Relaxed crystal structures

Li2Al2Ta2O9 (P-3c1), relaxed in r2SCAN:
{"group": "P-3c1", "cell": {"a": 4.95, "c": 13.737}, "sites": [["Al", "4d", "1/3", "2/3", 0.0046], ["Li", "4d", "1/3", "2/3", 0.291], ["Ta", "4c", 0, 0, 0.1462], ["O", "6f", 0.2896, 0, 0.25], ["O", "12g", 0.007, 0.3507, 0.9246]]}

Li2Al2Sb2O9 (P-3c1), no spin, relaxed in r2SCAN:
{"group": "P-3c1", "cell": {"a": 4.961, "c": 13.648}, "sites": [["Al", "4d", "1/3", "2/3", 0.0048], ["Li", "4d", "1/3", "2/3", 0.2901], ["Sb", "4c", 0, 0, 0.146], ["O", "6f", 0.292, 0, 0.25], ["O", "12g", 0.007, 0.3541, 0.9247]]}

Mg2Al2Ta2O9 (P-3c1), relaxed in r2SCAN:
{"group": "P-3c1", "cell": {"a": 5.079, "c": 13.432}, "sites": [["Al", "4d", "1/3", "2/3", 0.0153], ["Mg", "4d", "1/3", "2/3", 0.316], ["Ta", "4c", 0, 0, 0.1544], ["O", "6f", 0.3173, 0, 0.25], ["O", "12g", 0.0173, 0.3652, 0.9216]]}

Mg2Ta2V2O9 (P-3c1), relaxed in r2SCAN:
{"group": "P-3c1", "cell": {"a": 5.122, "c": 14.302}, "sites": [["Mg", "4d", "1/3", "2/3", 0.0163], ["V", "4d", "1/3", "2/3", 0.3187], ["Ta", "4c", 0, 0, 0.1452], ["O", "6f", 0.2921, 0, 0.25], ["O", "12g", 0.0226, 0.3451, 0.9166]]}

Mg2Ta2V2O9 (P-3c1), relaxed in r2SCAN:
{"group": "P-3c1", "cell": {"a": 5.168, "c": 14.081}, "sites": [["V", "4d", "1/3", "2/3", 0.0148], ["Ta", "4d", "1/3", "2/3", 0.3249], ["Mg", "4c", 0, 0, 0.1468], ["O", "6f", 0.3204, 0, 0.25], ["O", "12g", 0.0296, 0.3648, 0.9108]]}
